Relaxed surfaces of Rh3Si (I4/mcm)

Miller indices refer to the conventional cell with roughly a = 5.2 Å, c = 7.8 Å. A slab's termination, or an adsorbate's site, needn't be the most stable one. Unless it was free, the lattice is the bulk crystal's, which may come from another functional.

A (101) slab (18 Rh and 6 Si atoms), relaxed in r2SCAN:
24
Lattice="5.177 0 0 -2.5885 4.7462 0 0 0 25.7588" pbc="T T F"
Rh 3.53 2.401 7.261
Si 2.494 4.514 7.509
Rh 0.044 4.467 7.554
Rh 0.977 1.934 7.684
Rh 4.212 0.996 9.391
Si 0.016 3.13 9.604
Rh 2.534 3.153 9.592
Rh 1.622 0.561 9.899
Rh 0.945 4.24 11.511
Rh 0.046 1.661 11.81
Si 2.569 1.665 11.816
Rh -1.641 3.821 12.046
Rh 1.641 2.848 13.713
Si 0.019 0.258 13.943
Rh 2.542 0.262 13.949
Rh -0.945 2.429 14.248
Rh 0.967 1.362 15.86
Si -0.016 3.539 16.155
Rh 2.643 3.516 16.167
Rh 3.554 0.927 16.368
Rh -0.977 4.735 18.074
Rh -0.044 2.202 18.205
Si 2.683 2.155 18.25
Rh 1.647 4.268 18.498

A (211) slab (30 Rh and 10 Si atoms), relaxed in r2SCAN:
40
Lattice="5.4062 0 0 -2.0301 8.8718 0 0 0 24.3436" pbc="T T F"
Rh 3.243 8.475 7.37
Rh 4.286 3.767 7.475
Si 0.903 8.035 7.503
Rh 1.619 3.503 7.637
Rh -0.635 6.361 7.874
Rh 3.184 1.402 8.05
Si 0.123 1.758 8.229
Rh 2.078 6.082 8.24
Si 3.135 4.138 9.484
Rh -0.524 8.614 9.464
Rh 0.21 4.511 9.593
Rh 2.19 8.432 9.787
Rh 1.639 2.349 10.054
Rh 3.731 6.276 10.349
Rh 4.355 2.219 10.438
Si 0.716 6.666 10.418
Si 0.269 0.145 11.631
Rh 1.92 4.617 11.642
Rh 2.666 0.555 11.788
Rh -0.784 4.435 12.083
Rh 2.13 7.266 12.261
Rh 0.711 2.275 12.556
Si 3.108 2.685 12.713
Rh -0.574 7.084 12.702
Rh 4.428 0.61 13.906
Si 0.63 5.036 13.926
Rh 3.021 5.426 13.995
Rh 1.737 0.48 14.29
Rh 4.563 3.27 14.556
Rh 1.136 7.19 14.75
Rh 1.87 3.088 14.88
Si 3.617 7.563 14.86
Si 3.253 1.072 16.114
Rh -0.732 5.619 16.103
Rh 0.192 1.427 16.294
Rh 1.981 5.34 16.47
Rh -0.273 8.199 16.707
Si 0.443 3.667 16.841
Rh 2.467 7.935 16.869
Rh 3.509 3.227 16.973

A (116) slab (54 Rh and 18 Si atoms), relaxed in r2SCAN:
72
Lattice="7.3214 0 0 0 11.6805 0 0 0 25.5611" pbc="T T F"
Si 5.491 2.066 7.475
Rh 5.491 7.892 7.73
Rh 3.969 0.274 7.856
Rh 7.013 0.274 7.856
Rh 0.479 6.585 8.023
Rh 3.181 6.585 8.023
Rh 5.491 5.203 8.276
Si 5.491 10.268 8.321
Si 1.83 10.994 8.448
Rh 1.83 4.342 8.684
Rh 0.318 9.156 8.82
Rh 3.343 9.156 8.82
Rh 4.09 3.038 9.011
Rh 6.892 3.038 9.011
Rh 1.83 1.774 9.368
Si 1.83 7.343 9.731
Si 5.491 7.015 9.781
Rh 5.491 0.949 9.969
Rh 3.696 5.436 10.297
Rh 7.286 5.436 10.297
Rh 0.447 11.388 10.402
Rh 3.214 11.388 10.402
Rh 5.491 10.013 10.668
Si 1.83 3.664 10.926
Si 5.491 3.742 10.873
Rh 1.83 9.251 11.156
Rh 4.12 7.888 11.486
Rh 6.862 7.888 11.486
Rh 0.032 2.075 11.556
Rh 3.629 2.075 11.556
Rh 1.83 6.568 11.939
Si 5.491 0.276 12.219
Si 1.83 0.398 12.186
Rh 5.491 5.708 12.338
Rh 0.477 4.431 12.781
Rh 3.183 4.431 12.781
Rh 3.762 10.271 12.781
Rh 7.22 10.271 12.781
Rh 5.491 3.153 13.223
Si 5.491 8.586 13.342
Si 1.83 8.464 13.375
Rh 1.83 2.294 13.622
Rh 0.032 6.786 14.005
Rh 3.629 6.786 14.005
Rh 4.12 0.973 14.075
Rh 6.862 0.973 14.075
Rh 1.83 11.291 14.405
Si 1.83 5.198 14.635
Si 5.491 5.119 14.688
Rh 5.491 10.529 14.893
Rh 0.447 9.154 15.159
Rh 3.214 9.154 15.159
Rh 3.696 3.426 15.264
Rh 7.286 3.426 15.264
Rh 5.491 7.913 15.592
Si 1.83 1.518 15.831
Si 5.491 1.847 15.78
Rh 1.83 7.088 16.193
Rh 4.09 5.823 16.55
Rh 6.892 5.823 16.55
Rh 0.318 11.386 16.741
Rh 3.343 11.386 16.741
Rh 1.83 4.519 16.878
Si 1.83 9.548 17.113
Si 5.491 10.274 17.24
Rh 5.491 3.659 17.285
Rh 0.479 2.276 17.538
Rh 3.181 2.276 17.538
Rh 3.969 8.587 17.705
Rh 7.013 8.587 17.705
Rh 5.491 0.97 17.831
Si 5.491 6.795 18.087

A (312) slab (42 Rh and 14 Si atoms), relaxed in r2SCAN:
56
Lattice="5.4062 0 0 0.8973 13.0271 0 0 0 24.9376" pbc="T T F"
Rh 2.764 3.539 7.424
Si 0.445 3.094 7.466
Rh 4.306 1.394 7.682
Rh 1.559 0.987 8.072
Rh 1.814 7.617 8.166
Rh 4.547 7.374 8.336
Rh 0.708 5.208 8.425
Si 3.064 5.523 8.624
Si 3.62 11.98 8.775
Rh 6.047 12.216 8.871
Rh 2.153 10.116 9.021
Rh 4.431 3.348 9.502
Rh 4.799 9.897 9.461
Rh 1.731 3.101 9.821
Rh 3.331 0.915 10.073
Si 0.275 1.211 10.155
Si 0.619 7.736 10.213
Rh 3.069 7.999 10.407
Rh 4.549 5.817 10.518
Rh 1.855 5.61 10.903
Rh 2.394 12.119 10.943
Rh 5.101 11.837 11.378
Rh 1.254 9.674 11.484
Si 3.186 3.396 11.723
Si 3.618 9.971 11.657
Rh 5.573 3.741 11.946
Rh 1.688 1.551 12.071
Rh 4.834 7.8 12.411
Rh 4.397 1.283 12.527
Rh 2.137 7.532 12.866
Rh 3.657 5.342 12.991
Si 0.639 5.687 13.214
Si 1.104 12.139 13.281
Rh 3.468 12.437 13.453
Rh 5.027 10.273 13.559
Rh 1.969 3.473 14.035
Rh 2.328 9.991 13.994
Rh 4.682 3.267 14.419
Rh 0.756 1.084 14.531
Si 3.206 1.347 14.725
Si 3.549 7.873 14.783
Rh 5.9 8.168 14.865
Rh 2.093 5.982 15.117
Rh 4.8 5.735 15.436
Rh 5.329 12.214 15.476
Rh 2.569 11.994 15.916
Rh 4.081 9.894 16.066
Si 1.102 10.13 16.163
Si 0.761 3.56 16.314
Rh 3.117 3.875 16.513
Rh 4.684 1.709 16.601
Rh 2.011 1.466 16.771
Rh 2.266 8.096 16.865
Rh 4.925 7.689 17.255
Rh 1.06 5.544 17.513
Si 3.38 5.989 17.471

A (312) slab (42 Rh and 14 Si atoms), relaxed in r2SCAN:
56
Lattice="5.4062 0 0 0.8973 13.0271 0 0 0 24.9376" pbc="T T F"
Rh 1.467 2.962 7.61
Rh 4.132 3.451 7.57
Rh 3.192 0.968 7.804
Si 0.11 1.018 8.01
Si 1.025 7.597 8.234
Rh 3.329 8.043 8.158
Rh 4.906 5.896 8.37
Rh 2.216 5.419 8.511
Rh 2.367 12.12 8.756
Rh 5.122 11.903 9.031
Rh 1.268 9.721 9.17
Si 3.656 10.033 9.385
Si 3.062 3.386 9.598
Rh 5.604 3.733 9.713
Rh 1.607 1.522 9.853
Rh 4.329 1.364 10.197
Rh 4.9 7.857 10.257
Rh 2.197 7.531 10.491
Rh 3.748 5.363 10.751
Si 0.726 5.718 10.842
Si 1.189 12.141 10.937
Rh 3.558 12.487 11.179
Rh 5.122 10.348 11.312
Rh 2.438 10.024 11.617
Rh 1.906 3.485 11.772
Rh 4.616 3.242 12.166
Rh 0.693 1.027 12.271
Si 3.645 7.869 12.431
Si 3.107 1.385 12.507
Rh 0.653 8.227 12.666
Rh 2.136 6.012 12.771
Rh 4.846 5.769 13.166
Rh 5.212 12.257 13.321
Rh 2.527 11.933 13.625
Rh 4.091 9.794 13.758
Si 1.054 10.14 14.001
Si 0.62 3.536 14.096
Rh 3.005 3.891 14.187
Rh 4.556 1.723 14.446
Rh 1.852 1.397 14.68
Rh 2.423 7.89 14.741
Rh 5.145 7.732 15.085
Rh 1.149 5.521 15.224
Si 3.69 5.868 15.34
Si 3.994 12.248 15.552
Rh 0.976 12.56 15.768
Rh 2.528 10.378 15.907
Rh 5.282 10.161 16.182
Rh 4.536 3.835 16.427
Rh 1.846 3.358 16.568
Si 0.321 1.656 16.704
Rh 3.423 1.211 16.78
Si 1.236 8.236 16.928
Rh 3.561 8.286 17.134
Rh 5.286 6.292 17.327
Rh 2.62 5.803 17.368

A (312) slab (42 Rh and 14 Si atoms), relaxed in r2SCAN with the first 21 atoms held:
56
Lattice="5.4062 0 0 0.8973 13.0271 0 0 0 24.5394" pbc="T T F"
Rh 0.775 5.192 10.358
Si 3.152 5.485 10.557
Si 3.6 11.998 10.557
Rh 5.978 12.291 10.756
Rh 2.137 10.126 10.916
Rh 4.391 3.342 11.314
Rh 4.84 9.856 11.314
Rh 1.688 3.072 11.712
Rh 3.253 0.906 11.872
Si 0.224 1.199 12.071
Si 0.673 7.713 12.071
Rh 3.05 8.006 12.27
Rh 4.615 5.841 12.43
Rh 1.912 5.57 12.828
Rh 2.361 12.084 12.828
Rh 5.064 11.813 13.226
Rh 1.223 9.648 13.386
Si 3.152 3.428 13.585
Si 3.6 9.941 13.585
Rh 5.529 3.72 13.784
Rh 1.688 1.555 13.943
Rh 4.045 2.798 7.218
Rh 0.382 0.893 7.455
Si 2.701 0.829 7.665
Rh 5.66 7.864 7.768
Si 3.348 7.442 7.869
Rh 1.76 5.741 7.984
Rh 4.408 5.297 8.344
Rh 4.872 11.959 8.347
Rh 2.197 11.726 8.636
Rh 3.749 9.572 8.841
Si 0.225 3.25 8.96
Si 0.725 9.838 8.976
Rh 2.569 3.545 9.214
Rh 4.156 1.411 9.471
Rh 1.45 1.163 9.822
Rh 1.918 7.676 9.83
Rh 4.614 7.367 10.162
Rh 4.398 1.257 14.326
Rh 4.836 7.804 14.341
Rh 2.142 7.521 14.705
Rh 3.671 5.383 14.864
Si 0.699 5.629 15.093
Si 1.089 12.124 15.147
Rh 3.419 12.391 15.261
Rh 5.023 10.263 15.526
Rh 1.93 3.524 15.842
Rh 2.373 9.969 15.814
Rh 4.61 3.276 16.235
Rh 0.747 1.171 16.396
Si 3.129 1.434 16.414
Si 3.637 8.005 16.539
Rh 0.574 8.151 16.729
Rh 2.186 6.072 16.939
Rh 4.864 5.821 17.11
Rh 5.241 12.569 17.11

A (102) slab (42 Rh and 14 Si atoms), relaxed in r2SCAN:
56
Lattice="5.177 0 0 0 13.058 0 0 0 25.3806" pbc="T T F"
Rh 0.081 1.078 7.352
Si 2.521 1.439 7.354
Rh 0.983 3.788 7.906
Rh 4.18 10.408 8.001
Rh 3.639 3.3 8.179
Rh 1.598 9.918 8.289
Rh 2.531 12.461 8.534
Si 0.087 12.292 8.73
Si 5.021 5.664 8.794
Rh 2.587 5.663 8.863
Rh 3.459 8.166 9.221
Rh 1.616 1.807 9.517
Rh 0.864 7.65 9.598
Rh 4.195 1.221 9.808
Si 2.641 10.123 10.332
Rh 5.161 10.144 10.347
Si 2.643 3.742 10.366
Rh 5.16 3.741 10.379
Rh 0.948 12.696 10.88
Rh 4.207 6.218 11.009
Rh 3.514 12.128 11.211
Rh 1.599 5.666 11.37
Si 0.073 8.149 11.848
Rh 2.552 8.172 11.81
Rh 2.637 1.548 11.989
Si 5.173 1.589 11.956
Rh 3.556 4.087 12.526
Rh 1.612 10.641 12.468
Rh 0.976 3.532 12.913
Rh 4.21 10.086 12.855
Si 2.592 12.583 13.425
Rh 5.128 12.624 13.392
Si 2.516 6.024 13.533
Rh 0.037 6.001 13.571
Rh 0.99 8.507 14.011
Rh 4.252 2.044 14.17
Rh 3.559 7.954 14.371
Rh 1.64 1.477 14.501
Rh 2.604 4.029 15.034
Si 5.124 4.05 15.049
Rh 2.606 10.431 15.001
Si 5.122 10.43 15.015
Rh 3.571 12.951 15.573
Rh 1.725 6.523 15.783
Rh 0.973 12.365 15.864
Rh 4.306 6.007 16.16
Rh 0.001 8.509 16.517
Si 2.744 8.508 16.586
Si 2.502 1.88 16.651
Rh 0.057 1.712 16.847
Rh 0.991 4.255 17.091
Rh 4.126 10.872 17.202
Rh 3.586 3.764 17.379
Rh 1.606 10.385 17.474
Rh 2.507 0.037 18.028
Si 0.068 12.733 18.026

A (112) slab (24 Rh and 8 Si atoms), relaxed in r2SCAN:
32
Lattice="5.4062 0 0 0 7.3214 0 0 0 25.1151" pbc="T T F"
Si 0.202 1.83 7.453
Rh 2.593 1.83 7.572
Rh 1.716 4.123 8.546
Rh 1.716 6.859 8.546
Rh 4.371 0.121 8.617
Rh 4.371 3.54 8.617
Rh 0.859 1.83 9.684
Si 3.186 5.491 9.807
Si 3.21 1.83 9.921
Rh 0.121 5.491 10.145
Rh 1.958 3.776 11.18
Rh 1.958 7.206 11.18
Rh 4.656 0.455 11.269
Rh 4.656 3.206 11.269
Rh 3.764 5.491 12.255
Si 0.673 5.491 12.531
Si 0.673 1.83 12.584
Rh 2.989 1.83 12.86
Rh 2.097 4.115 13.846
Rh 2.097 6.867 13.846
Rh 4.795 0.115 13.935
Rh 4.795 3.545 13.935
Rh 1.225 1.83 14.97
Si 3.542 5.491 15.194
Si 3.566 1.83 15.308
Rh 0.487 5.491 15.431
Rh 2.381 3.781 16.498
Rh 2.381 7.201 16.498
Rh 5.036 0.462 16.569
Rh 5.036 3.198 16.569
Rh 4.159 5.491 17.543
Si 1.144 5.491 17.662

A (213) slab (36 Rh and 12 Si atoms), relaxed in r2SCAN:
48
Lattice="5.4062 0 0 2.4788 11.3077 0 0 0 25.677" pbc="T T F"
Si 5.607 0.987 7.457
Rh 2.608 0.988 7.572
Rh 4.208 9.835 8.077
Rh 6.853 10.37 8.198
Rh 4.388 2.417 8.976
Rh 1.735 2.994 9.041
Si 5.614 8.177 8.996
Rh 2.598 8.131 9.225
Rh 0.869 0.497 9.631
Rh 1.735 5.677 9.669
Si 3.222 0.458 9.837
Rh 4.381 6.256 9.857
Si 3.201 4.055 10.569
Rh 4.416 9.57 10.683
Rh 7.119 10.108 10.846
Rh 5.539 3.969 10.895
Rh 6.25 7.658 11.279
Rh 4.66 1.47 11.481
Rh 1.963 2.054 11.521
Si 3.174 7.577 11.551
Rh 1.972 5.413 12.321
Rh 4.664 5.946 12.505
Si 3.143 11.138 12.46
Rh 5.461 11.081 12.729
Rh 3.77 3.487 12.948
Si 6.088 3.43 13.217
Rh 4.567 8.622 13.172
Rh 7.259 9.155 13.356
Si 6.057 6.991 14.126
Rh 4.789 1.206 14.156
Rh 2.092 1.79 14.196
Rh 2.981 6.91 14.398
Rh 2.112 4.46 14.831
Rh 3.692 10.599 14.781
Rh 4.815 4.998 14.994
Si 6.03 10.513 15.108
Si 3.53 2.802 15.84
Rh 4.85 8.312 15.82
Rh 5.883 2.763 16.046
Rh 2.09 8.89 16.008
Rh 6.633 6.437 16.452
Rh 5.018 0.266 16.636
Rh 2.364 0.843 16.701
Si 3.617 6.391 16.681
Rh 2.378 4.198 17.479
Rh 5.023 4.733 17.6
Rh 4.145 2.272 18.105
Si 1.145 2.273 18.22

A (321) slab (48 Rh and 16 Si atoms), relaxed in r2SCAN with the first 22 atoms held:
64
Lattice="5.4062 0 0 -1.5814 13.9575 0 0 0 25.6442" pbc="T T F"
Rh 0.571 10.26 10.795
Rh -1.256 12.176 11.316
Rh 1.912 5.539 11.409
Si 1.122 12.517 11.409
Rh 2.137 8.264 11.651
Rh 4.615 5.412 11.874
Si 0.224 1.159 12.116
Rh -0.566 8.138 12.116
Rh 2.602 1.501 12.208
Rh 0.775 3.417 12.729
Si 3.152 3.759 12.822
Rh 2.361 10.738 12.822
Rh 2.585 13.463 13.064
Rh -0.342 10.611 13.287
Si 0.673 6.358 13.529
Rh -0.118 13.337 13.529
Rh 3.05 6.7 13.621
Rh 1.223 8.616 14.142
Rh 4.391 1.979 14.235
Si 3.6 8.958 14.235
Rh 4.615 4.705 14.477
Rh 1.688 1.853 14.7
Rh 4.277 4.172 7.401
Rh 1.585 3.928 7.648
Rh 2.753 6.415 7.644
Rh 0.146 7.027 7.845
Rh 3.67 13.85 8.013
Si 1.376 13.497 8.241
Rh 3.247 1.882 8.401
Si 0.191 2.174 8.505
Rh -0.868 9.365 8.697
Rh 1.873 8.811 8.856
Rh -0.165 11.903 8.869
Rh 2.537 11.455 9.205
Si 3.081 4.752 9.359
Rh 0.097 5.038 9.459
Rh 3.686 7.014 9.9
Rh 1.468 0.408 10.017
Si 0.63 7.275 10.14
Rh 1.659 3.064 10.232
Rh 4.153 0.167 10.398
Rh 4.387 2.902 10.692
Si 3.552 9.903 10.753
Rh 1.94 4.542 14.944
Si 1.045 11.561 15.01
Rh 3.436 11.874 15.034
Si 0.24 0.174 15.532
Rh 1.6 13.801 15.512
Rh -0.601 7.209 15.635
Rh -0.391 9.913 15.955
Rh 2.118 7.025 16.165
Rh 2.296 9.733 16.321
Si 3.267 2.84 16.357
Rh 0.206 3.113 16.515
Si 0.584 5.408 16.799
Rh 3.697 5.066 17
Rh -0.395 12.512 17.137
Rh 1.848 1.178 17.271
Rh 4.591 0.84 17.464
Rh 2.286 12.173 17.485
Si 3.605 8.055 17.632
Rh 0.507 8.257 17.906
Si 0.802 10.55 18.157
Rh 3.89 10.262 18.358

A (323) slab (54 Rh and 18 Si atoms), relaxed in r2SCAN:
72
Lattice="9.1011 0 0 -2.0055 9.2782 0 0 0 25.5053" pbc="T T F"
Rh 2.607 0.109 7.243
Si 1.147 1.973 7.646
Rh 0.366 6.702 7.65
Rh 5.311 6.774 7.639
Rh -1.71 8.391 7.959
Rh 3.16 8.682 8.127
Rh 2.844 5.961 8.22
Rh -0.379 4.072 8.41
Si 4.22 4.115 8.379
Si 7.33 6.033 8.593
Rh 4.039 1.747 8.666
Rh 8.226 1.473 8.805
Rh 6.284 3.283 9.106
Rh 2.058 3.497 9.225
Si 1.098 8.195 9.302
Rh 1.671 0.794 9.614
Rh 5.411 8.331 9.69
Si 5.975 0.989 9.825
Rh 5.143 5.676 9.967
Rh 0.9 5.825 10.037
Rh 3.047 7.442 10.443
Rh -1.144 7.645 10.45
Si -0.15 3.028 10.584
Rh 7.607 4.976 10.78
Rh 4.217 3.292 10.907
Rh 3.863 0.578 11.165
Si 2.868 5.202 11.248
Rh 8.767 0.706 11.319
Rh 1.832 2.348 11.741
Rh 6.746 2.576 11.712
Si 5.751 7.306 11.882
Rh 4.344 9.194 12.027
Rh 0.991 7.452 12.169
Si 1.627 0.073 12.474
Rh 0.634 4.728 12.462
Rh 5.551 4.979 12.545
Si 4.529 2.179 13.031
Rh -1.4 6.551 12.961
Rh 3.517 6.802 13.043
Rh 3.16 4.079 13.336
Rh -0.193 2.336 13.479
Si 7.501 4.224 13.624
Rh 6.506 8.954 13.794
Rh 2.319 9.182 13.764
Rh 6.49 1.546 14.186
Rh 2.294 1.674 14.341
Si 1.283 6.328 14.257
Rh -0.067 8.238 14.598
Rh 5.645 6.554 14.725
Si 4.301 8.502 14.921
Rh 5.295 3.885 15.055
Rh 1.104 4.089 15.062
Rh 3.251 5.706 15.469
Rh -0.992 5.854 15.538
Si 0.181 1.263 15.681
Rh 7.841 3.2 15.815
Rh 4.485 1.458 15.891
Si 3.053 3.335 16.203
Rh 2.093 8.033 16.28
Rh 6.968 8.247 16.399
Rh 7.031 0.779 16.7
Rh 2.117 0.505 16.84
Si 5.922 5.498 16.912
Si -0.069 7.415 17.126
Rh 4.53 7.458 17.096
Rh 1.307 5.569 17.285
Rh 0.991 2.848 17.379
Rh 5.861 3.14 17.546
Si 5.009 0.279 17.859
Rh 3.785 4.828 17.856
Rh 7.941 4.757 17.866
Rh 3.55 2.143 18.262
